Relaxed crystal structures

GaSnO3 (P-31m), relaxed in r2SCAN:
{"group": "P-31m", "cell": {"a": 5.11, "c": 6.499}, "sites": [["Ga", "2c", "1/3", "2/3", 0], ["Sn", "2e", 0, 0, 0.2848], ["O", "6k", 0.3575, 0, 0.1676]]}

AlSnO3 (P-31m), relaxed in r2SCAN:
{"group": "P-31m", "cell": {"a": 4.969, "c": 6.459}, "sites": [["Al", "2c", "1/3", "2/3", 0], ["Sn", "2e", 0, 0, 0.2839], ["O", "6k", 0.3636, 0, 0.161]]}

GaSnO3 (P-31m), relaxed in PBEsol:
{"group": "P-31m", "cell": {"a": 5.127, "c": 6.47}, "sites": [["Ga", "2c", "1/3", "2/3", 0], ["Sn", "2e", 0, 0, 0.2838], ["O", "6k", 0.3594, 0, 0.1693]]}
